Relaxed structures: P42/mnm TiO2(100) on I-42d AgInTe2(001)

6 cells of TiO2(100) on 2 of AgInTe2(001), with [001] along [110]; the film is strained by +3.5% and +0.1% in the plane and −1.9% along its normal. The learned potential PET-MAD placed the film on the substrate, for up to three pairs of terminations. DFT then relaxed up to 6 Å on each side of the interface, with the rest of the substrate held and the rest of the film rigid, and the same atoms of each slab alone.

The interface (14 Ag, 14 In, 96 O, 28 Te and 48 Ti atoms), relaxed in r2SCAN+rVV10:
200
Lattice="6.4964 6.4964 0 -6.4964 6.4964 0 0 0 56" pbc="T T F"
Te -1.902 5.431 7.513
Te 4.595 5.431 7.513
Ag -2.347 3.596 9.376
Ag -2.347 10.092 9.376
In -0.509 6.089 9.674
In 5.988 6.089 9.674
Te 1.646 4.731 10.817
Te 1.646 11.228 10.817
Te -1.735 8.142 11.136
Te 4.761 8.142 11.136
In 0.046 3.262 12.606
Ag -3.434 6.338 12.574
Ag 3.062 6.338 12.574
In 0.046 9.759 12.606
Te -1.624 4.9 14.17
Te 4.872 4.9 14.17
Te -4.872 8.093 14.17
Te 1.624 8.093 14.17
Ag 0 0 15.756
In -3.248 3.248 15.756
In 3.248 3.248 15.756
Ag 0 6.496 15.756
Te -1.596 1.624 17.343
Te 1.596 4.872 17.343
Te -1.596 8.12 17.343
Te 1.596 11.369 17.343
Ag 0 3.248 18.929
In -3.248 6.496 18.929
In 3.248 6.496 18.929
Ag 0 9.745 18.929
Te 1.624 1.652 20.515
Te -1.624 4.845 20.515
Te 1.624 8.148 20.515
Te -1.624 11.341 20.515
In 0 0 22.101
Ag -3.248 3.248 22.101
Ag 3.248 3.248 22.101
In 0 6.496 22.101
Te -4.845 4.872 23.688
Te 1.652 4.872 23.688
Te -1.652 8.12 23.688
Te 4.845 8.12 23.688
In -0.065 9.831 25.236
In 0.048 3.216 25.265
Ag -3.243 6.533 25.329
Ag 3.1 6.657 25.304
Te -1.998 4.417 26.711
Te 4.756 4.919 26.832
Te 1.302 8.071 26.931
Te -4.825 8.164 26.928
Ag -0.232 5.981 27.893
Ag 0.234 12.569 28.162
In 3.199 3.372 28.632
In 2.664 9.737 28.709
Te 1.756 5.414 29.628
Te -3.986 5.805 29.576
O 2.876 8.955 30.719
O -2.426 9.779 30.669
O -1.534 4.668 30.845
O 5.805 5.898 30.881
O 1.53 1.694 30.974
O 0.3 7.255 31.121
Ti -5.668 6.522 31.69
Ti -0.18 5.449 31.767
Ti 1.904 7.615 31.809
Ti -2.287 3.307 31.926
Ti -3.483 8.665 31.89
Ti -1.231 10.888 31.871
O 0.563 11.187 32.599
O -0.463 3.635 32.708
O 1.679 5.889 32.739
O -3.668 6.927 32.673
O 3.927 8.01 32.702
O -1.531 9.11 32.798
O -3.235 4.244 33.112
O 4.319 5.292 33.109
O 0.054 0.967 33.181
O 2.209 3.202 33.162
O -1.068 6.362 33.189
O 1.178 8.607 33.205
Ti 4.77 7.087 34.049
Ti -0.642 8.11 34.008
Ti 0.427 2.684 34.061
Ti 2.534 4.941 34.101
Ti -2.818 6.029 34.077
Ti 1.464 10.32 34.113
O -4.488 5.503 34.928
O -1.21 2.234 34.965
O 0.928 4.399 34.966
O 3.13 6.586 34.962
O -2.295 7.649 34.97
O -0.121 9.831 34.976
O 1.499 1.708 35.415
O 3.65 3.881 35.425
O -1.776 4.945 35.418
O 5.825 6.028 35.413
O 0.423 7.117 35.426
O 2.574 9.31 35.415
Ti -2.251 3.277 36.317
Ti -0.085 5.443 36.317
Ti -5.499 6.526 36.317
Ti 2.081 7.608 36.317
Ti -3.333 8.691 36.317
Ti -1.168 10.856 36.317
O -0.54 3.737 37.207
O 1.626 5.903 37.207
O -3.788 6.986 37.207
O 3.791 8.068 37.207
O -1.623 9.151 37.207
O 0.543 11.316 37.207
O 0.001 1.032 37.676
O 2.166 3.197 37.676
O -3.247 4.28 37.676
O 4.332 5.363 37.676
O -1.082 6.445 37.676
O 1.084 8.611 37.676
Ti 0.456 2.736 38.568
Ti 2.621 4.902 38.568
Ti -2.792 5.984 38.568
Ti 4.787 7.067 38.568
Ti -0.627 8.15 38.568
Ti 1.539 10.315 38.568
O -1.254 2.277 39.458
O 0.911 4.442 39.458
O -4.503 5.525 39.458
O 3.077 6.608 39.458
O -2.337 7.69 39.458
O -0.172 9.856 39.458
O 1.452 1.736 39.928
O 3.618 3.901 39.928
O -1.796 4.984 39.928
O 5.783 6.067 39.928
O 0.369 7.15 39.928
O 2.535 9.315 39.928
Ti -2.251 3.277 40.818
Ti -0.085 5.443 40.818
Ti -5.499 6.526 40.818
Ti 2.081 7.608 40.818
Ti -3.333 8.691 40.818
Ti -1.168 10.856 40.818
O -0.54 3.737 41.707
O 1.626 5.903 41.707
O -3.788 6.986 41.707
O 3.791 8.068 41.707
O -1.623 9.151 41.707
O 0.543 11.316 41.707
O 0.001 1.032 42.177
O 2.166 3.197 42.177
O -3.247 4.28 42.177
O 4.332 5.363 42.177
O -1.082 6.445 42.177
O 1.084 8.611 42.177
Ti 0.456 2.736 43.068
Ti 2.621 4.902 43.068
Ti -2.792 5.984 43.068
Ti 4.787 7.067 43.068
Ti -0.627 8.15 43.068
Ti 1.539 10.315 43.068
O -1.199 2.23 43.971
O 0.966 4.396 43.971
O -4.447 5.478 43.971
O 3.132 6.561 43.971
O -2.282 7.644 43.971
O -0.117 9.809 43.971
O 1.499 1.699 44.442
O 3.665 3.864 44.442
O -1.749 4.947 44.442
O 5.83 6.029 44.442
O 0.417 7.112 44.442
O 2.582 9.278 44.442
Ti -2.274 3.319 45.322
Ti -0.109 5.484 45.322
Ti -5.522 6.567 45.322
Ti 2.057 7.65 45.322
Ti -3.357 8.733 45.322
Ti -1.192 10.898 45.322
O -0.472 3.667 46.214
O 1.694 5.832 46.214
O -3.72 6.915 46.214
O 3.859 7.998 46.214
O -1.555 9.08 46.214
O 0.611 11.246 46.214
O 0.149 0.879 46.744
O 2.314 3.045 46.744
O -3.099 4.127 46.744
O 4.48 5.21 46.744
O -0.934 6.293 46.744
O 1.232 8.458 46.744
Ti 0.383 2.81 47.554
Ti 2.548 4.975 47.554
Ti -2.865 6.058 47.554
Ti 4.714 7.141 47.554
Ti -0.7 8.223 47.554
Ti 1.466 10.389 47.554
O -1.036 2.065 48.49
O 1.129 4.231 48.49
O -4.285 5.313 48.49
O 3.295 6.396 48.49
O -2.119 7.479 48.49
O 0.046 9.644 48.49

The strained slab of P42/mnm TiO2(100) alone (96 O and 48 Ti atoms), relaxed in r2SCAN+rVV10:
144
Lattice="6.4964 6.4964 0 -6.4964 6.4964 0 0 0 30.72" pbc="T T F"
O -1.603 4.796 6.566
O 0.563 6.962 6.566
O -4.851 8.043 6.566
O 2.729 9.127 6.565
O -2.686 10.208 6.565
O -0.522 12.375 6.566
Ti -2.346 3.375 7.498
Ti -0.181 5.541 7.497
Ti -5.597 6.621 7.498
Ti 1.984 7.706 7.498
Ti -3.431 8.787 7.497
Ti -1.266 10.953 7.498
O -0.425 3.617 8.317
O 1.74 5.783 8.317
O -3.672 6.867 8.317
O 3.906 7.949 8.317
O -1.507 9.032 8.317
O 0.658 11.197 8.316
O 0.043 0.983 8.843
O 2.208 3.149 8.843
O -3.204 4.232 8.843
O 4.374 5.314 8.843
O -1.039 6.398 8.843
O 1.126 8.563 8.843
Ti 0.403 2.787 9.727
Ti 2.569 4.952 9.728
Ti -2.847 6.033 9.728
Ti 4.734 7.118 9.728
Ti -0.682 8.199 9.728
Ti 1.484 10.364 9.728
O -1.236 2.262 10.613
O 0.929 4.428 10.613
O -4.485 5.51 10.613
O 3.095 6.593 10.614
O -2.319 7.676 10.614
O -0.153 9.841 10.613
O 1.474 1.717 11.086
O 3.64 3.883 11.086
O -1.774 4.966 11.086
O 5.805 6.048 11.086
O 0.392 7.131 11.086
O 2.557 9.297 11.086
Ti -2.276 3.296 11.984
Ti -0.11 5.461 11.984
Ti -5.524 6.544 11.984
Ti 2.055 7.627 11.984
Ti -3.358 8.71 11.984
Ti -1.193 10.875 11.984
O -0.565 3.756 12.873
O 1.601 5.921 12.873
O -3.813 7.004 12.873
O 3.766 8.087 12.873
O -1.648 9.17 12.873
O 0.518 11.335 12.873
O -0.024 1.05 13.343
O 2.141 3.216 13.343
O -3.272 4.299 13.343
O 4.307 5.381 13.343
O -1.107 6.464 13.343
O 1.059 8.63 13.343
Ti 0.431 2.755 14.234
Ti 2.596 4.92 14.234
Ti -2.817 6.003 14.234
Ti 4.762 7.086 14.234
Ti -0.652 8.168 14.234
Ti 1.514 10.334 14.234
O -1.279 2.295 15.125
O 0.886 4.461 15.125
O -4.528 5.543 15.125
O 3.051 6.626 15.125
O -2.362 7.709 15.125
O -0.197 9.874 15.125
O 1.427 1.755 15.595
O 3.592 3.92 15.595
O -1.821 5.003 15.595
O 5.758 6.085 15.595
O 0.344 7.168 15.595
O 2.51 9.334 15.595
Ti -2.276 3.296 16.485
Ti -0.11 5.461 16.485
Ti -5.524 6.544 16.485
Ti 2.055 7.627 16.485
Ti -3.358 8.71 16.485
Ti -1.193 10.875 16.485
O -0.565 3.756 17.374
O 1.601 5.921 17.374
O -3.813 7.004 17.374
O 3.766 8.087 17.374
O -1.648 9.17 17.374
O 0.518 11.335 17.374
O -0.024 1.05 17.843
O 2.141 3.216 17.843
O -3.272 4.299 17.843
O 4.307 5.381 17.843
O -1.107 6.464 17.843
O 1.059 8.63 17.843
Ti 0.431 2.755 18.735
Ti 2.596 4.92 18.735
Ti -2.817 6.003 18.735
Ti 4.762 7.086 18.735
Ti -0.652 8.168 18.735
Ti 1.514 10.334 18.735
O -1.224 2.249 19.637
O 0.941 4.414 19.637
O -4.473 5.497 19.637
O 3.107 6.58 19.637
O -2.307 7.662 19.637
O -0.142 9.828 19.637
O 1.474 1.717 20.109
O 3.64 3.883 20.109
O -1.774 4.965 20.109
O 5.805 6.048 20.109
O 0.392 7.131 20.109
O 2.557 9.296 20.109
Ti -2.299 3.338 20.989
Ti -0.134 5.503 20.989
Ti -5.548 6.586 20.989
Ti 2.031 7.669 20.989
Ti -3.382 8.751 20.989
Ti -1.217 10.917 20.989
O -0.497 3.685 21.881
O 1.669 5.851 21.881
O -3.745 6.933 21.881
O 3.834 8.016 21.881
O -1.58 9.099 21.881
O 0.586 11.264 21.881
O 0.124 0.898 22.411
O 2.289 3.063 22.411
O -3.124 4.146 22.411
O 4.455 5.229 22.411
O -0.959 6.311 22.411
O 1.207 8.477 22.411
Ti 0.358 2.828 23.221
Ti 2.523 4.994 23.221
Ti -2.89 6.077 23.221
Ti 4.689 7.159 23.221
Ti -0.725 8.242 23.221
Ti 1.44 10.407 23.221
O -1.062 2.084 24.157
O 1.104 4.249 24.157
O -4.31 5.332 24.157
O 3.269 6.415 24.157
O -2.144 7.497 24.157
O 0.021 9.663 24.157
